Relaxed point defects in AgGe2Li3Zn2O8 (P-4)

Each is one defect in a periodic cell, named by the atoms that it adds and removes. Nearby atoms may have rearranged, and its site needn't be the most stable one. Unless it was free, the lattice is the bulk crystal's, which may come from another functional.

O in place of one Ag atom (Ag3Ge8Li12O33Zn8, charge +1), loosely relaxed in r2SCAN:
64
Lattice="-9.4641 0 0 0 -9.4641 0 -4.7321 -4.7321 8.2789" pbc="T T T"
O -0.585 -8.841 0.01
Ag -4.738 -0.043 0.028
Ag -9.443 -4.729 0.099
Ge -7.117 -2.358 0.059
O -1.299 -8.062 0.992
O -6.086 -8.083 1.075
O -8.051 -6.132 1.072
O -6.097 -3.362 1.123
O -1.381 -3.35 1.084
O -8.091 -1.368 1.119
O -3.35 -1.414 1.059
O -3.296 -6.162 1.164
Li -7.136 -9.475 2.101
Zn -4.719 -2.39 2.145
Zn -9.456 -2.316 2.099
Li -2.376 -9.578 2.157
Zn -9.336 -7.068 2.211
Zn -4.735 -7.124 2.166
Li -7.079 -4.724 2.152
Li -2.343 -4.727 2.162
O -5.759 -10.523 3.145
O -3.638 -8.432 3.136
O -10.532 -10.547 3.192
O -8.391 -8.413 3.199
O -10.48 -5.829 3.159
O -5.772 -5.811 3.163
O -8.443 -3.671 3.151
O -3.655 -3.679 3.165
Ge -9.47 -9.478 4.141
Ge -4.704 -9.477 4.127
Li -11.82 -7.1 4.134
Ge -4.717 -4.74 4.129
Li -7.097 -2.379 4.068
Li -7.049 -7.072 4.203
Ge -9.456 -4.735 4.155
Li -11.835 -2.4 4.187
O -5.802 -3.671 5.049
O -8.395 -10.533 5.096
O -3.662 -10.524 5.122
O -10.528 -8.414 5.105
O -5.748 -8.394 5.084
O -8.377 -5.764 5.132
O -3.648 -5.808 5.076
O -10.556 -3.726 5.124
Zn -7.081 -9.439 6.048
Li -9.486 -11.85 6.091
Zn -11.831 -9.456 6.138
Li -9.461 -7.101 6.137
Li -4.76 -11.89 6.166
Li -4.681 -7.076 6.174
Zn -11.867 -4.78 6.181
Zn -7.019 -4.718 6.167
O -12.813 -12.836 7.143
O -10.839 -10.862 7.147
O -8.055 -8.101 7.138
O -6.081 -6.122 7.144
O -8.1 -12.819 7.169
O -6.119 -10.788 7.152
O -12.793 -8.113 7.22
O -10.851 -6.138 7.201
Ge -11.823 -11.869 8.239
Ge -7.153 -11.752 8.187
Ge -7.064 -7.099 8.23
Ag -9.453 -9.478 8.255

O in place of one Ag atom (Ag3Ge8Li12O33Zn8, charge -1), loosely relaxed in r2SCAN:
64
Lattice="-9.4641 0 0 0 -9.4641 0 -4.7321 -4.7321 8.2789" pbc="T T T"
Ag -9.451 -4.78 0.005
O -0.667 -8.033 0.508
O -3.283 -6.092 1.047
O -8.115 -1.35 1.044
O -6.061 -8.086 1.057
O -7.917 -6.069 1.063
O -1.371 -3.359 1.108
O -6.136 -3.334 1.104
O -3.383 -1.478 1.128
O -1.896 -8.254 1.454
Li -7.124 -9.475 2.036
Zn -9.284 -7.068 2.074
Zn -4.669 -7.105 2.061
Li -7.043 -4.717 2.122
Li -2.331 -4.736 2.104
Zn -9.427 -2.347 2.06
Zn -4.759 -2.409 2.155
Li -2.487 -9.754 2.308
O -10.424 -5.832 3.096
O -5.734 -5.824 3.138
O -10.509 -10.627 3.223
O -5.816 -10.551 3.18
O -8.386 -8.421 3.154
O -3.729 -8.431 3.179
O -8.39 -3.66 3.157
O -3.652 -3.686 3.177
Li -2.326 -7.156 4.022
Ge -9.46 -9.485 4.099
Li -7.05 -7.107 4.134
Ge -9.42 -4.755 4.115
Ge -4.697 -4.77 4.133
Li -7.1 -2.376 4.149
Ge -4.781 -9.475 4.157
Li -11.809 -2.442 4.213
O -8.388 -10.516 5.08
O -3.681 -10.525 5.094
O -10.524 -8.42 5.052
O -5.818 -8.394 5.114
O -8.339 -5.797 5.079
O -3.619 -5.834 5.066
O -10.51 -3.755 5.101
O -5.776 -3.714 5.072
Li -9.42 -11.858 6.103
Zn -11.818 -9.469 6.115
Zn -7.145 -9.433 6.145
Li -9.456 -7.102 6.12
Li -4.74 -11.883 6.183
Li -4.716 -7.072 6.194
Zn -11.854 -4.768 6.185
Zn -7.011 -4.781 6.187
O -12.789 -12.827 7.131
O -8.004 -12.807 7.116
O -10.806 -10.877 7.074
O -6.149 -10.8 7.098
O -12.784 -8.102 7.143
O -10.834 -6.152 7.147
O -8.075 -8.038 7.154
O -6.051 -6.094 7.227
Ge -11.782 -11.863 8.201
Ag -9.386 -4.759 8.201
Ge -7.017 -11.863 8.251
Ag -9.479 -9.463 8.264
Ge -11.857 -7.08 8.268
Ge -7.06 -7.086 8.272

O in place of one Ag atom (Ag3Ge8Li12O33Zn8, charge -3), loosely relaxed in r2SCAN:
64
Lattice="-9.4641 0 0 0 -9.4641 0 -4.7321 -4.7321 8.2789" pbc="T T T"
Ag -9.461 -4.739 0.109
O -1.443 -7.897 0.941
O -8.017 -1.562 0.927
O -6.137 -8.128 1.069
O -8.082 -6.21 1.113
O -3.461 -5.997 1.058
O -5.998 -3.462 1.055
O -1.373 -3.257 1.101
O -3.316 -1.336 1.069
Li -7.395 -9.525 1.984
Li -2.067 -9.399 1.989
Zn -4.757 -7.107 2.064
Li -7.124 -4.748 2.1
Li -2.338 -4.706 2.098
Zn -4.698 -2.355 2.062
O -9.448 -9.451 2.193
Zn -9.392 -7.357 2.174
Zn -9.529 -2.099 2.157
O -5.797 -10.512 3.071
O -3.66 -8.417 3.07
O -10.466 -5.83 3.122
O -5.776 -5.79 3.148
O -3.683 -3.671 3.15
O -8.456 -3.626 3.116
O -10.618 -10.912 3.786
O -8.312 -8.014 3.828
Ge -9.465 -9.465 4.006
Ge -4.728 -9.465 4.047
Li -2.334 -7.114 4.076
Ge -9.462 -4.725 4.102
Ge -4.73 -4.731 4.123
Li -7.127 -2.352 4.08
Li -6.978 -6.909 4.312
Li -2.483 -2.544 4.303
O -8.312 -10.494 4.997
O -10.627 -8.445 4.993
O -3.801 -10.592 5.067
O -5.653 -8.34 5.07
O -3.67 -5.812 5.062
O -5.791 -3.647 5.058
O -8.323 -5.601 5.152
O -10.599 -3.848 5.152
Li -9.583 -11.766 5.846
Li -9.335 -7.166 5.817
Zn -11.83 -9.597 5.942
Zn -7.101 -9.33 5.93
Li -4.808 -11.837 6.211
Li -4.654 -7.088 6.213
Zn -11.873 -4.852 6.254
Zn -7.05 -4.605 6.257
O -8.152 -12.646 7.069
O -10.923 -10.945 7.097
O -6.186 -10.679 7.081
O -12.744 -8.247 7.083
O -8 -7.977 7.09
O -10.77 -6.282 7.056
O -12.885 -12.908 7.154
O -6.036 -6.012 7.152
Ag -9.459 -9.462 7.863
Ag -9.463 -4.737 8.102
Ge -11.895 -11.922 8.229
Ge -7.169 -11.661 8.194
Ge -11.751 -7.264 8.185
Ge -7.025 -7.004 8.223

O in place of one Zn atom (Ag4Ge8Li12O33Zn7, charge -2), loosely relaxed in r2SCAN:
64
Lattice="-9.4641 0 0 0 -9.4641 0 -4.7321 -4.7321 8.2789" pbc="T T T"
Ag -9.426 -4.906 0.208
Ag -9.416 -9.268 0.349
O -3.405 -6.114 1.037
O -7.721 -5.957 1.01
O -8.026 -1.411 1.026
O -1.666 -8.246 1.054
O -6.015 -8.147 1.082
O -6.051 -3.312 1.056
O -1.367 -3.324 1.073
O -3.367 -1.428 1.144
Li -7.052 -9.489 2.107
Zn -4.685 -7.126 2.135
Li -2.375 -4.798 2.118
Li -7 -4.676 2.122
Zn -9.415 -2.364 2.08
Li -2.403 -9.507 2.172
Zn -4.733 -2.39 2.166
O -10.021 -5.669 2.534
O -10.484 -10.569 3.157
O -5.791 -10.577 3.215
O -8.266 -8.512 3.164
O -3.715 -8.453 3.224
O -5.731 -5.813 3.177
O -3.676 -3.677 3.2
O -8.32 -3.577 3.187
O -11.121 -5.821 3.641
Li -7.252 -7.066 3.879
Ge -9.441 -4.739 3.998
Ge -9.397 -9.467 4.07
Li -11.772 -2.382 4.115
Li -7.103 -11.817 4.201
Ge -4.756 -9.514 4.2
Ge -4.71 -4.757 4.177
Li -2.453 -7.359 4.278
O -8.408 -5.792 4.997
O -10.47 -3.655 4.996
O -3.657 -10.578 5.119
O -8.382 -10.534 5.108
O -10.504 -8.501 5.096
O -5.79 -3.691 5.11
O -5.773 -8.445 5.179
O -3.718 -5.796 5.217
Li -9.421 -11.86 6.006
Li -9.457 -7.111 6.026
Zn -7.117 -4.768 6.107
Zn -11.75 -4.724 6.051
Li -4.712 -11.883 6.208
Zn -11.78 -9.561 6.166
Zn -7.127 -9.473 6.159
Li -4.767 -7.108 6.216
O -8.097 -12.777 7.012
O -10.757 -10.996 7.021
O -12.775 -8.14 7.119
O -8.068 -8.024 7.137
O -10.818 -6.154 7.072
O -12.729 -12.873 7.17
O -6.133 -10.863 7.166
O -6.111 -6.055 7.192
Ag -9.509 -9.484 8.116
Ge -7.146 -11.871 8.237
Ge -11.793 -7.129 8.193
Ag -9.377 -4.771 8.154
Ge -11.724 -11.867 8.255
Ge -7.088 -7.062 8.27

O in place of one Zn atom (Ag4Ge8Li12O33Zn7, charge -4), loosely relaxed in r2SCAN:
64
Lattice="-9.4641 0 0 0 -9.4641 0 -4.7321 -4.7321 8.2789" pbc="T T T"
Ag -9.426 -9.117 0.03
Ge -2.418 -7.155 0.118
O -7.491 -5.538 0.061
Ge -2.353 -2.37 0.134
Ag -4.853 -0.057 0.059
Ag -9.655 -5.292 0.64
O -6.271 -7.975 1.037
O -6.137 -3.22 1.027
O -3.467 -6.1 1.097
O -8.156 -1.286 1.113
O -1.388 -3.343 1.249
O -3.374 -1.393 1.212
O -1.527 -8.14 1.27
Li -7.225 -4.771 1.945
Zn -4.833 -7.08 2.144
Li -7.248 -9.384 2.159
Zn -4.813 -2.352 2.161
Zn -9.475 -2.299 2.233
Li -2.427 -9.498 2.294
Li -2.484 -4.796 2.333
O -8.65 -5.918 2.503
Li -9.959 -7.256 2.668
O -3.901 -8.513 3.042
O -5.868 -5.728 3.087
O -5.878 -10.554 3.232
O -3.812 -3.655 3.231
O -8.354 -3.481 3.242
O -8.542 -8.53 3.284
O -10.581 -10.577 3.371
O -10.953 -5.827 3.619
Li -7.521 -6.902 3.703
Ge -9.356 -4.925 3.876
Li -7.12 -11.81 4.14
Ge -4.817 -9.477 4.194
Ge -4.906 -4.698 4.17
Ge -9.47 -9.565 4.347
Li -11.579 -11.793 4.656
O -10.329 -3.799 4.998
O -5.957 -3.622 5.131
O -8.259 -10.596 5.173
O -3.727 -10.471 5.189
O -5.842 -8.434 5.192
O -8.387 -5.832 5.162
O -4.015 -5.735 5.258
O -10.431 -8.6 5.473
Zn -11.644 -5.188 5.467
Li -9.184 -12.119 5.935
Li -4.772 -11.845 6.167
Li -9.462 -7.1 6.177
Li -4.879 -7.08 6.215
Zn -7.142 -4.811 6.198
Zn -7.105 -9.459 6.26
Zn -11.964 -9.446 6.429
O -10.561 -11.186 6.643
O -12.753 -12.882 6.916
O -10.917 -6.105 7.106
O -13.017 -7.954 7.22
O -8.07 -12.914 7.282
O -6.174 -10.891 7.268
O -8.059 -8.093 7.311
O -6.132 -6.064 7.346
Ge -11.656 -11.87 7.862
Ag -9.679 -9.569 8.092
Ge -11.953 -7.007 8.242

O in place of one Zn atom (Ag4Ge8Li12O33Zn7, charge -1, atomic moments summing to 0.9 μB), loosely relaxed in r2SCAN:
64
Lattice="-9.4641 0 0 0 -9.4641 0 -4.7321 -4.7321 8.2789" pbc="T T T"
Ag -9.436 -9.244 0.44
Ag -9.349 -4.827 0.48
O -7.689 -5.937 0.915
O -6.031 -8.134 1.023
O -3.447 -6.091 1.025
O -1.689 -8.216 1.108
O -1.357 -3.362 1.06
O -6.061 -3.33 1.11
O -3.345 -1.453 1.132
O -8.055 -1.412 1.065
Li -2.543 -4.683 2.022
Li -7.053 -9.479 2.11
Zn -4.724 -7.124 2.113
Li -6.986 -4.7 2.147
Zn -9.46 -2.301 2.129
Li -2.424 -9.517 2.179
Zn -4.728 -2.373 2.178
O -9.668 -5.942 2.415
O -10.519 -10.562 3.22
O -5.792 -10.561 3.207
O -8.273 -8.514 3.163
O -3.729 -8.433 3.198
O -5.761 -5.824 3.182
O -3.686 -3.678 3.207
O -8.385 -3.591 3.178
O -10.89 -5.686 3.29
Li -7.264 -7.081 3.919
Ge -9.434 -4.753 4.04
Ge -9.403 -9.444 4.091
Li -2.38 -7.249 4.07
Li -11.794 -11.848 4.196
Li -7.111 -11.809 4.185
Ge -4.758 -9.491 4.189
Ge -4.719 -4.772 4.169
O -8.414 -5.807 5.037
O -3.672 -10.554 5.123
O -8.388 -10.519 5.125
O -10.53 -8.428 5.062
O -3.654 -5.84 5.117
O -10.494 -3.729 5.061
O -5.792 -3.707 5.11
O -5.773 -8.44 5.186
Li -9.412 -11.874 5.997
Zn -11.798 -9.5 6.119
Li -9.458 -7.13 6.077
Zn -11.794 -4.771 6.106
Zn -7.104 -4.766 6.139
Li -4.739 -11.861 6.211
Zn -7.089 -9.501 6.173
Li -4.744 -7.121 6.191
O -10.786 -10.989 6.933
O -8.073 -12.761 7.03
O -8.065 -8.056 7.143
O -10.869 -6.212 7.11
O -12.782 -12.894 7.156
O -6.079 -6.071 7.192
O -6.074 -10.808 7.271
O -12.857 -8.234 7.27
Ag -9.573 -9.483 8.082
Ag -9.371 -4.796 8.129
Ge -11.716 -11.888 8.159
Ge -7.081 -7.075 8.241
Ge -7.141 -11.848 8.264
Ge -11.824 -7.158 8.265

O in place of one Zn atom (Ag4Ge8Li12O33Zn7, charge -3, atomic moments summing to 0.9 μB), loosely relaxed in r2SCAN:
64
Lattice="-9.4641 0 0 0 -9.4641 0 -4.7321 -4.7321 8.2789" pbc="T T T"
Ag -9.463 -9.159 0.025
Ge -2.387 -7.118 0.12
O -7.562 -5.623 0.067
Ge -2.38 -2.41 0.13
Ag -9.393 -4.883 0.571
O -6.255 -8.012 1.029
O -3.459 -6.085 1.099
O -6.153 -3.251 1.054
O -8.167 -1.306 1.102
O -3.373 -1.435 1.223
O -1.504 -8.109 1.267
O -1.39 -3.403 1.251
Li -7.175 -4.741 2.037
Zn -4.819 -7.086 2.133
Li -7.236 -9.397 2.158
Zn -4.817 -2.369 2.189
Li -2.421 -9.481 2.274
Zn -9.477 -2.27 2.252
O -8.719 -5.842 2.427
Li -2.518 -4.821 2.352
Li -9.98 -7.228 2.644
O -3.903 -8.526 3.025
O -5.872 -5.747 3.098
O -5.889 -10.566 3.23
O -8.538 -8.49 3.257
O -3.812 -3.674 3.252
O -8.372 -3.467 3.266
O -10.575 -10.557 3.356
O -10.953 -5.807 3.64
Li -7.495 -6.892 3.686
Ge -9.394 -4.879 3.905
Li -7.123 -11.811 4.161
Ge -4.818 -9.485 4.178
Ge -4.905 -4.719 4.192
Ge -9.456 -9.537 4.322
Li -11.652 -11.814 4.562
O -10.36 -3.771 5.037
O -8.389 -5.823 5.117
O -5.96 -3.639 5.142
O -8.267 -10.576 5.171
O -3.727 -10.487 5.173
O -5.832 -8.451 5.194
O -4.022 -5.769 5.27
O -10.433 -8.588 5.446
Zn -11.67 -5.174 5.494
Li -9.199 -12.075 5.949
Li -4.78 -11.852 6.176
Li -9.462 -7.107 6.158
Li -4.881 -7.112 6.215
Zn -7.152 -4.819 6.205
Zn -7.08 -9.486 6.267
Zn -11.932 -9.474 6.353
O -10.593 -11.16 6.703
O -12.767 -12.936 6.894
O -10.925 -6.137 7.11
O -8.037 -12.866 7.266
O -8.078 -8.136 7.313
O -13.021 -8.034 7.269
O -6.153 -6.11 7.344
O -6.087 -10.825 7.356
Ge -11.676 -11.961 7.86
Ag -9.727 -9.572 8.129
Ge -11.944 -7.028 8.255
Ag -9.531 -4.804 8.273

O in place of one Zn atom (Ag4Ge8Li12O33Zn7, charge +1, atomic moments summing to 0.9 μB), loosely relaxed in r2SCAN:
64
Lattice="-9.4641 0 0 0 -9.4641 0 -4.7321 -4.7321 8.2789" pbc="T T T"
Ge -7.1 -2.426 0.041
Ag -9.274 -4.765 0.532
Ag -9.434 -9.275 0.734
O -7.697 -5.891 0.929
O -1.672 -8.254 1.029
O -6.068 -8.119 1.03
O -3.453 -6.122 1.008
O -1.3 -3.376 1.03
O -6.065 -3.329 1.145
O -3.337 -1.46 1.139
O -8.089 -1.408 1.117
O -10.098 -6.046 1.872
Li -2.564 -4.666 1.976
Li -7.008 -9.498 2.131
Zn -4.734 -7.127 2.106
Li -2.483 -9.524 2.197
Li -6.946 -4.708 2.202
Zn -4.715 -2.372 2.207
Zn -9.483 -2.347 2.219
O -8.474 -8.558 2.939
O -10.654 -5.509 3.081
O -10.582 -10.59 3.23
O -5.782 -10.544 3.208
O -3.718 -8.412 3.194
O -5.75 -5.837 3.184
O -3.666 -3.686 3.206
O -8.382 -3.646 3.194
Li -7.196 -7.14 3.925
Ge -9.478 -9.446 4.077
Li -2.429 -7.201 4.096
Li -11.857 -11.853 4.227
Li -7.059 -11.79 4.2
Ge -4.765 -9.456 4.186
Ge -4.706 -4.781 4.159
Ge -9.39 -4.695 4.196
O -8.399 -10.462 5.084
O -10.552 -8.394 5.063
O -5.839 -8.379 5.109
O -3.641 -5.855 5.112
O -8.379 -5.834 5.078
O -10.551 -3.77 5.144
O -5.769 -3.713 5.106
O -3.701 -10.505 5.157
Li -9.421 -11.828 6.027
Zn -11.814 -9.478 6.128
Li -9.469 -7.131 6.133
Li -4.758 -11.843 6.2
Zn -7.087 -9.477 6.165
Li -4.773 -7.091 6.179
Zn -11.895 -4.773 6.206
Zn -7.037 -4.758 6.172
O -10.824 -10.98 6.942
O -8.068 -12.761 7.009
O -6.065 -10.776 7.248
O -8.028 -8.026 7.153
O -10.914 -6.211 7.152
O -12.891 -12.914 7.283
O -5.989 -5.973 7.331
O -12.914 -8.276 7.391
Ag -9.567 -9.468 8.093
Ge -11.749 -11.872 8.168
Ge -7.136 -11.813 8.213
Ag -9.364 -4.775 8.17
Ge -7.052 -7.055 8.254

O in place of one Ge atom (Ag4Ge7Li12O33Zn8, charge +2), loosely relaxed in r2SCAN:
64
Lattice="-9.4641 0 0 0 -9.4641 0 -4.7321 -4.7321 8.2789" pbc="T T T"
Ge -2.368 -2.361 0.087
Ag -4.927 -9.256 0.173
Ag -9.292 -4.951 0.169
O -7.097 -7.102 0.695
O -1.348 -8.129 0.949
O -3.427 -6.065 0.932
O -6.053 -3.397 0.939
O -8.143 -1.349 0.957
O -1.333 -3.375 1.101
O -3.407 -1.356 1.103
O -6.301 -7.928 1.492
O -7.911 -6.292 1.472
Li -2.366 -9.481 2.101
Li -2.389 -4.714 2.096
Zn -4.765 -2.397 2.097
Zn -9.447 -2.339 2.106
Li -7.272 -9.567 2.201
Zn -9.611 -7.271 2.215
Zn -4.604 -6.938 2.213
Li -6.94 -4.632 2.191
O -5.823 -10.531 3.106
O -3.674 -8.373 3.122
O -10.527 -5.82 3.109
O -8.377 -3.665 3.106
O -10.52 -10.551 3.18
O -8.491 -8.465 3.232
O -5.718 -5.734 3.226
O -3.689 -3.645 3.173
Li -7.105 -7.099 4.04
Ge -4.757 -9.454 4.057
Ge -9.447 -4.744 4.052
Li -2.373 -2.368 4.075
Li -7.101 -11.833 4.224
Ge -9.522 -9.52 4.233
Ge -4.689 -4.675 4.225
Li -11.841 -7.1 4.299
O -3.703 -10.517 5.018
O -5.803 -8.385 5.032
O -8.401 -5.808 5.033
O -10.507 -3.685 5.01
O -8.418 -10.517 5.221
O -10.566 -8.467 5.224
O -3.641 -5.724 5.217
O -5.79 -3.674 5.209
Li -9.526 -11.928 6.142
Li -4.69 -11.74 6.15
Zn -7.028 -9.418 6.115
Li -4.762 -7.14 6.133
Li -9.451 -7.043 6.131
Zn -7.169 -4.772 6.115
Zn -11.953 -9.574 6.19
Zn -11.722 -4.62 6.187
O -10.875 -10.874 7.137
O -8.124 -12.868 7.165
O -12.778 -12.774 7.15
O -6.091 -10.798 7.169
O -12.868 -8.124 7.166
O -8.055 -8.083 7.229
O -10.813 -6.075 7.169
O -6.143 -6.098 7.236
Ag -9.525 -9.526 7.757
Ag -4.658 -4.667 7.813
Ge -7.112 -11.832 8.192
Ge -11.837 -7.104 8.196

O in place of one Ge atom (Ag4Ge7Li12O33Zn8, charge -2), loosely relaxed in r2SCAN:
64
Lattice="-9.4641 0 0 0 -9.4641 0 -4.7321 -4.7321 8.2789" pbc="T T T"
Ge -2.371 -7.098 0.036
Ge -7.099 -2.366 0.098
Ag -4.938 -9.224 0.28
Ag -9.269 -4.977 0.272
O -7.124 -7.131 0.722
O -1.356 -3.345 1.01
O -3.385 -1.388 1.011
O -1.344 -8.128 1.067
O -3.402 -6.068 1.064
O -6.065 -3.395 1.118
O -8.136 -1.341 1.118
O -6.26 -7.935 1.595
O -7.947 -6.265 1.587
Li -2.351 -9.541 2.117
Li -2.398 -4.653 2.12
Zn -4.633 -2.431 2.145
Zn -9.572 -2.302 2.144
Li -7.29 -9.508 2.332
Zn -9.523 -7.352 2.342
Zn -4.686 -6.839 2.34
Li -6.919 -4.69 2.328
O -3.704 -8.403 3.047
O -10.51 -5.792 3.049
O -8.447 -3.676 3.047
O -5.763 -10.526 3.051
O -10.599 -10.571 3.245
O -3.607 -3.625 3.248
O -8.547 -8.576 3.411
O -5.664 -5.622 3.414
Ge -4.793 -9.407 4.043
Li -2.374 -7.098 4.008
Ge -9.42 -4.788 4.043
Li -7.099 -2.363 3.99
Li -7.1 -7.09 4.079
Ge -9.651 -9.653 4.476
Ge -4.559 -4.543 4.477
Li -11.838 -11.838 4.76
O -8.19 -10.628 5.013
O -5.846 -8.361 5.028
O -10.636 -8.191 5.008
O -3.575 -6.006 5.011
O -8.363 -5.834 5.026
O -6.018 -3.567 5.012
O -3.824 -10.364 5.154
O -10.389 -3.833 5.154
Li -9.303 -11.948 6.031
Li -4.909 -11.714 6.03
O -10.541 -10.56 6.02
O -3.67 -3.638 6.017
Zn -7.08 -9.477 6.111
Zn -11.955 -9.254 6.09
Li -9.459 -7.101 6.113
Li -4.748 -7.097 6.117
Zn -11.722 -4.946 6.094
Zn -7.128 -4.719 6.11
O -8.094 -8.13 7.147
O -6.109 -6.06 7.149
O -8.09 -12.865 7.26
O -6.117 -10.794 7.26
O -12.882 -8.061 7.31
O -10.784 -6.132 7.31
Ag -13.855 -13.911 7.989
Ag -9.804 -9.749 7.978
Ge -7.101 -7.097 8.203

O in place of one Ge atom (Ag4Ge7Li12O33Zn8, charge -4), loosely relaxed in r2SCAN:
64
Lattice="-9.4641 0 0 0 -9.4641 0 -4.7321 -4.7321 8.2789" pbc="T T T"
Ge -7.063 -2.367 0.055
Ag -9.34 -4.891 0.214
Ag -5.215 -8.894 0.379
O -7.368 -6.833 0.35
O -1.295 -8.142 0.993
O -3.364 -6.069 1.024
O -6.059 -3.443 1.041
O -3.444 -1.352 1.017
O -1.389 -3.319 1.053
O -8.117 -1.343 1.076
O -8.04 -6.172 1.542
Li -2.338 -9.527 2.117
Li -2.394 -4.668 2.101
Zn -4.659 -2.463 2.122
Zn -9.541 -2.29 2.119
Zn -9.493 -7.333 2.278
Li -6.928 -4.708 2.267
Li -7.279 -9.628 2.441
O -5.92 -8.325 2.416
Zn -4.597 -6.873 2.363
O -10.511 -5.806 3.066
O -8.428 -3.66 3.069
O -5.808 -10.758 3.173
O -10.595 -10.588 3.223
O -3.472 -8.358 3.154
O -3.575 -3.631 3.224
O -5.591 -5.555 3.339
O -8.613 -8.618 3.367
Ge -4.923 -9.28 3.815
Li -6.997 -7.242 3.815
Ge -9.384 -4.819 4.035
Li -2.337 -7.099 4.082
Li -7.096 -2.407 4.083
Ge -9.685 -9.66 4.485
Ge -4.542 -4.519 4.47
Li -11.901 -11.774 4.695
O -3.92 -10.283 4.984
O -8.323 -5.878 4.995
O -8.217 -10.607 5.053
O -5.847 -8.341 5.077
O -10.591 -8.183 5.092
O -3.577 -5.974 5.059
O -10.341 -3.858 5.149
O -6.026 -3.629 5.083
Li -4.906 -11.633 5.911
O -10.639 -10.601 5.929
O -3.62 -3.543 5.925
Li -9.331 -11.945 5.995
Zn -12.068 -9.275 5.956
Zn -7.077 -9.426 6.118
Li -4.776 -7.089 6.133
Zn -11.713 -4.896 6.095
Li -9.42 -7.112 6.159
Zn -7.129 -4.79 6.159
O -6.132 -10.828 7.201
O -8.117 -8.143 7.204
O -6.105 -6.066 7.214
O -8.152 -12.911 7.284
O -12.853 -8.035 7.256
O -10.745 -6.051 7.336
Ag -13.341 -13.533 8.156
Ag -10.158 -10.336 8.152
Ge -7.146 -7.076 8.239
Ge -7.093 -11.863 8.274

O in place of one Ge atom (Ag4Ge7Li12O33Zn8, charge -6), loosely relaxed in r2SCAN:
64
Lattice="-9.4641 0 0 0 -9.4641 0 -4.7321 -4.7321 8.2789" pbc="T T T"
Ag -5.2 -8.968 0.344
Ag -9.283 -4.948 0.486
O -3.482 -6.086 0.937
O -1.369 -8.146 0.958
O -6.083 -3.358 1.004
O -3.411 -1.364 1
O -8.099 -1.197 0.982
O -1.338 -3.332 1.072
Li -2.345 -9.514 2.075
Zn -4.677 -2.463 2.077
Zn -9.465 -2.23 2.119
Li -2.403 -4.687 2.151
O -5.956 -8.287 2.343
Zn -9.596 -7.361 2.253
Li -6.915 -4.641 2.258
Zn -4.603 -6.847 2.439
Li -7.307 -9.625 2.473
O -8.239 -5.98 2.477
O -5.807 -10.732 3.135
O -3.497 -8.365 3.122
O -10.712 -5.899 3.132
O -8.347 -3.492 3.104
O -10.63 -10.574 3.152
O -3.574 -3.588 3.197
O -8.7 -8.672 3.344
O -5.551 -5.463 3.335
Li -7.159 -7.146 3.706
Ge -4.918 -9.289 3.824
Ge -9.208 -5.009 3.779
Li -7.046 -2.401 4.116
Li -11.803 -7.209 4.184
Ge -9.734 -9.711 4.497
Ge -4.49 -4.484 4.495
Li -11.808 -11.841 4.579
O -10.225 -3.966 4.889
O -8.178 -10.588 5.027
O -3.938 -10.293 4.977
O -5.869 -8.314 5.023
O -3.592 -5.996 5.047
O -8.34 -5.91 5.114
O -10.61 -8.287 5.219
O -5.958 -3.605 5.166
Li -9.261 -12.079 5.791
O -10.589 -10.782 5.795
Zn -11.555 -4.931 5.868
O -3.493 -3.576 5.869
Li -4.766 -11.637 6.057
Zn -7.071 -9.415 6.1
Li -4.758 -7.103 6.119
Zn -7.121 -4.821 6.136
Li -9.414 -7.144 6.174
Zn -12.096 -9.613 6.278
O -8.161 -12.922 7.231
O -6.146 -10.793 7.215
O -8.079 -8.161 7.231
O -12.88 -8.006 7.234
O -6.072 -6.085 7.213
O -10.732 -6.023 7.284
O -12.409 -10.913 7.888
Ge -7.131 -11.854 8.225
Ag -10.285 -10.779 8.245
Ge -7.092 -7.097 8.242
Ag -12.767 -13.07 8.276
Ge -11.827 -7.045 8.27

O in place of one Ge atom (Ag4Ge7Li12O33Zn8, charge +1, atomic moments summing to 2.7 μB), loosely relaxed in r2SCAN:
64
Lattice="-9.4641 0 0 0 -9.4641 0 -4.7321 -4.7321 8.2789" pbc="T T T"
Ge -2.372 -2.368 0.032
Ag -4.918 -9.255 0.191
Ag -9.29 -4.942 0.189
O -7.099 -7.093 0.695
O -1.345 -8.113 0.978
O -3.401 -6.084 0.976
O -6.071 -3.38 0.996
O -8.134 -1.357 0.995
O -1.35 -3.368 1.079
O -3.392 -1.364 1.079
O -6.284 -7.948 1.514
O -7.928 -6.249 1.513
Li -2.37 -9.479 2.101
Li -2.381 -4.715 2.099
Zn -4.741 -2.383 2.104
Zn -9.464 -2.349 2.105
Li -7.245 -9.539 2.197
Zn -9.569 -7.225 2.199
Zn -4.639 -6.972 2.195
Li -6.967 -4.659 2.201
O -5.808 -10.532 3.117
O -3.67 -8.38 3.135
O -10.539 -5.813 3.129
O -8.399 -3.663 3.121
O -10.539 -10.561 3.177
O -8.493 -8.467 3.22
O -5.713 -5.731 3.22
O -3.669 -3.636 3.178
Li -7.105 -7.099 4.002
Ge -4.753 -9.451 4.075
Ge -9.458 -4.745 4.073
Li -2.372 -2.366 4.114
Li -7.101 -11.832 4.184
Ge -9.525 -9.519 4.207
Ge -4.681 -4.679 4.208
Li -11.839 -7.1 4.251
O -3.704 -10.513 5.043
O -5.812 -8.391 5.039
O -8.4 -5.808 5.038
O -10.507 -3.686 5.043
O -8.401 -10.535 5.153
O -10.579 -8.446 5.165
O -3.63 -5.749 5.174
O -5.807 -3.665 5.153
Li -9.471 -11.921 6.132
Li -4.734 -11.744 6.135
Zn -7.069 -9.431 6.112
Li -9.457 -7.073 6.126
Li -4.755 -7.125 6.128
Zn -7.141 -4.772 6.108
Zn -11.934 -9.54 6.187
Zn -11.738 -4.657 6.196
O -12.847 -12.799 7.042
O -10.821 -10.863 7.023
O -8.096 -12.87 7.167
O -6.108 -10.793 7.169
O -12.855 -8.108 7.176
O -8.082 -8.1 7.209
O -10.812 -6.089 7.179
O -6.127 -6.099 7.208
Ag -9.565 -9.54 7.933
Ag -4.652 -4.652 7.939
Ge -7.105 -11.83 8.204
Ge -11.834 -7.1 8.222
